Relaxed structures: P4/mmm CoPt(100) on Cc Cu2SiSe3(010)

4 cells of CoPt(100) on 1 of Cu2SiSe3(010), with [02-1] along [100]; the film is strained by +4.8% and +1.1% in the plane and −3.2% along its normal. The learned potential PET-MAD placed the film on the substrate, for up to three pairs of terminations. DFT then relaxed up to 6 Å on each side of the interface, with the rest of the substrate held and the rest of the film rigid, and the same atoms of each slab alone.

The interface (20 Co, 16 Cu, 20 Pt, 24 Se and 8 Si atoms), relaxed in r2SCAN+rVV10:
88
Lattice="6.6531 0 0 2.1079 6.3166 0 0 0 48" pbc="T T F"
Se 4.475 5.409 6.571
Se 6.721 2.44 6.73
Si 4.844 3.396 7.426
Cu 0.564 0.263 7.576
Se 3.399 2.298 8.723
Cu 5.365 6.154 8.67
Cu 1.105 3.074 8.816
Se 7.728 5.5 8.942
Cu 4.363 3.161 10.731
Se 6.661 2.242 10.839
Se 4.387 5.552 10.785
Si 2.21 6.156 10.76
Se 7.708 5.404 12.683
Se 3.349 2.386 12.753
Si 1.179 3.006 12.754
Cu 5.435 6.314 12.779
Se 6.693 2.358 14.592
Cu 2.163 6.3 14.627
Cu 4.435 3.141 14.742
Se 4.42 5.517 14.777
Cu 1.054 3.156 16.591
Se 7.73 5.544 16.617
Si 5.559 6.164 16.615
Se 3.327 2.246 16.686
Se 4.381 5.404 18.526
Se 6.676 2.386 18.596
Si 4.506 3.006 18.597
Cu 2.108 6.314 18.622
Se 3.366 2.358 20.435
Cu 5.489 6.3 20.47
Cu 1.109 3.141 20.585
Se 7.747 5.517 20.62
Cu 4.381 3.156 22.433
Se 6.654 2.246 22.529
Se 4.403 5.544 22.459
Si 2.233 6.164 22.458
Se 3.329 2.287 24.349
Se 7.662 5.391 24.331
Si 1.189 2.993 24.452
Cu 5.328 6.218 24.584
Cu 0.147 0.049 26.108
Cu 4.551 3.171 26.137
Se 6.774 2.403 26.352
Se 4.344 5.439 26.594
Se 7.619 5.602 28.04
Se 3.434 2.162 28.056
Cu 1.311 3.246 28.477
Si 5.167 6.04 28.72
Co 0.095 0.005 29.925
Co 4.497 3.125 29.933
Co 2.209 1.482 29.988
Co 6.566 4.669 29.973
Pt 6.663 2.317 30.928
Pt 4.482 0.74 31.034
Pt 2.174 3.88 30.969
Pt 4.353 5.444 30.969
Co 2.213 1.493 32.419
Co 4.389 3.075 32.407
Co 6.582 4.67 32.415
Co 2.118 6.234 32.406
Pt 6.614 2.282 33.621
Pt 2.154 3.863 33.633
Pt 4.341 5.439 33.633
Pt 4.424 0.701 33.662
Co 2.187 1.487 34.972
Co 4.377 3.066 34.972
Co 6.567 4.646 34.972
Co 2.104 6.225 34.972
Pt 4.418 0.698 36.265
Pt 6.609 2.277 36.265
Pt 2.146 3.856 36.265
Pt 4.336 5.435 36.265
Co 2.187 1.487 37.557
Co 4.377 3.066 37.557
Co 6.567 4.646 37.557
Co 2.104 6.225 37.557
Pt 4.418 0.698 38.85
Pt 6.609 2.277 38.85
Pt 2.146 3.856 38.85
Pt 4.336 5.435 38.85
Co 2.187 1.487 40.142
Co 4.377 3.066 40.142
Co 6.567 4.646 40.142
Co 2.104 6.225 40.142
Pt 4.418 0.698 41.435
Pt 6.609 2.277 41.435
Pt 2.146 3.856 41.435
Pt 4.336 5.435 41.435

The strained slab of P4/mmm CoPt(100) alone (20 Co and 20 Pt atoms), relaxed in r2SCAN+rVV10:
40
Lattice="6.6531 0 0 2.1079 6.3166 0 0 0 25.6" pbc="T T F"
Co 2.198 1.494 7.2
Co 4.387 3.073 7.223
Co 6.578 4.652 7.2
Co 2.115 6.231 7.223
Pt 4.422 0.7 8.115
Pt 6.622 2.285 8.126
Pt 2.15 3.858 8.115
Pt 4.349 5.444 8.126
Co 2.219 1.509 9.622
Co 4.4 3.082 9.625
Co 6.599 4.668 9.622
Co 2.127 6.24 9.625
Pt 4.449 0.719 10.817
Pt 6.636 2.296 10.821
Pt 2.177 3.877 10.817
Pt 4.363 5.454 10.821
Co 2.207 1.501 12.154
Co 4.397 3.08 12.154
Co 6.588 4.659 12.154
Co 2.125 6.239 12.154
Pt 4.439 0.711 13.446
Pt 6.629 2.291 13.446
Pt 2.166 3.87 13.446
Pt 4.356 5.449 13.446
Co 2.207 1.501 14.739
Co 4.397 3.08 14.739
Co 6.588 4.659 14.739
Co 2.125 6.239 14.739
Pt 4.439 0.711 16.031
Pt 6.629 2.291 16.031
Pt 2.166 3.87 16.031
Pt 4.356 5.449 16.031
Co 2.207 1.501 17.324
Co 4.397 3.08 17.324
Co 6.588 4.659 17.324
Co 2.125 6.239 17.324
Pt 4.439 0.711 18.617
Pt 6.629 2.291 18.617
Pt 2.166 3.87 18.617
Pt 4.356 5.449 18.617

The interface (20 Co, 16 Cu, 20 Pt, 24 Se and 8 Si atoms), relaxed in r2SCAN+rVV10:
88
Lattice="6.6531 0 0 2.1079 6.3166 0 0 0 50.4" pbc="T T F"
Se 4.475 5.409 7.684
Se 6.721 2.44 7.843
Si 4.844 3.396 8.539
Cu 0.564 0.263 8.689
Se 3.399 2.298 9.837
Cu 5.365 6.154 9.783
Cu 1.105 3.074 9.929
Se 7.728 5.5 10.056
Cu 4.363 3.161 11.844
Se 4.387 5.552 11.899
Si 2.21 6.156 11.873
Se 6.661 2.242 11.952
Se 7.708 5.404 13.797
Se 3.349 2.386 13.866
Si 1.179 3.006 13.867
Cu 5.435 6.314 13.892
Se 6.693 2.358 15.705
Cu 2.163 6.3 15.74
Cu 4.435 3.141 15.856
Se 4.42 5.517 15.891
Cu 1.054 3.156 17.704
Se 7.73 5.544 17.73
Si 5.559 6.164 17.729
Se 3.327 2.246 17.799
Se 4.381 5.404 19.64
Se 6.676 2.386 19.709
Si 4.506 3.006 19.71
Cu 2.108 6.314 19.735
Se 3.366 2.358 21.548
Cu 5.489 6.3 21.583
Cu 1.109 3.141 21.699
Se 7.747 5.517 21.733
Cu 4.381 3.156 23.547
Se 6.654 2.246 23.642
Se 4.403 5.544 23.573
Si 2.233 6.164 23.571
Se 3.321 2.298 25.441
Se 7.678 5.393 25.433
Si 1.174 2.989 25.562
Cu 5.389 6.244 25.636
Cu 0.244 0.066 27.134
Cu 4.561 3.307 27.137
Se 6.751 2.421 27.445
Se 4.445 5.543 27.708
Se 3.473 2.301 29.063
Se 7.719 5.642 29.053
Cu 1.43 3.367 29.657
Si 4.428 5.531 30.104
Pt 2.41 1.403 31.092
Pt 4.339 3.317 31.076
Pt 6.532 4.924 31.089
Pt 2.302 6.145 31.071
Co 6.697 2.369 32.371
Co 2.163 3.897 32.518
Co 4.557 0.827 32.563
Co 4.431 5.533 32.631
Pt 0.065 0.018 33.725
Pt 2.231 1.604 33.735
Pt 4.475 3.135 33.727
Pt 6.665 4.688 33.733
Co 2.232 3.948 35.048
Co 4.471 0.764 35.055
Co 6.673 2.352 35.078
Co 4.404 5.513 35.094
Pt 2.253 1.564 36.374
Pt 4.443 3.143 36.374
Pt 6.633 4.722 36.374
Pt 2.17 6.301 36.374
Co 4.484 0.774 37.667
Co 6.674 2.354 37.667
Co 2.212 3.933 37.667
Co 4.402 5.512 37.667
Pt 2.253 1.564 38.959
Pt 4.443 3.143 38.959
Pt 6.633 4.722 38.959
Pt 2.17 6.301 38.959
Co 4.484 0.774 40.252
Co 6.674 2.354 40.252
Co 2.212 3.933 40.252
Co 4.402 5.512 40.252
Pt 2.253 1.564 41.545
Pt 4.443 3.143 41.545
Pt 6.633 4.722 41.545
Pt 2.17 6.301 41.545
Co 4.484 0.774 42.837
Co 6.674 2.354 42.837
Co 2.212 3.933 42.837
Co 4.402 5.512 42.837

The strained slab of P4/mmm CoPt(100) alone (20 Co and 20 Pt atoms), relaxed in r2SCAN+rVV10:
40
Lattice="6.6531 0 0 2.1079 6.3166 0 0 0 25.6" pbc="T T F"
Pt 2.263 1.57 6.953
Pt 4.453 3.15 6.953
Pt 6.644 4.729 6.953
Pt 2.181 6.308 6.953
Co 4.495 0.781 8.232
Co 6.685 2.36 8.232
Co 2.222 3.939 8.232
Co 4.412 5.518 8.232
Pt 2.263 1.57 9.547
Pt 4.453 3.15 9.547
Pt 6.643 4.729 9.547
Pt 2.181 6.308 9.547
Co 4.494 0.781 10.88
Co 6.685 2.36 10.88
Co 2.222 3.939 10.88
Co 4.412 5.518 10.88
Pt 2.263 1.57 12.154
Pt 4.453 3.149 12.154
Pt 6.643 4.729 12.154
Pt 2.18 6.308 12.154
Co 4.494 0.781 13.446
Co 6.685 2.36 13.446
Co 2.222 3.939 13.446
Co 4.412 5.518 13.446
Pt 2.263 1.57 14.739
Pt 4.453 3.149 14.739
Pt 6.643 4.729 14.739
Pt 2.18 6.308 14.739
Co 4.494 0.781 16.031
Co 6.685 2.36 16.031
Co 2.222 3.939 16.031
Co 4.412 5.518 16.031
Pt 2.263 1.57 17.324
Pt 4.453 3.149 17.324
Pt 6.643 4.729 17.324
Pt 2.18 6.308 17.324
Co 4.494 0.781 18.617
Co 6.685 2.36 18.617
Co 2.222 3.939 18.617
Co 4.412 5.518 18.617
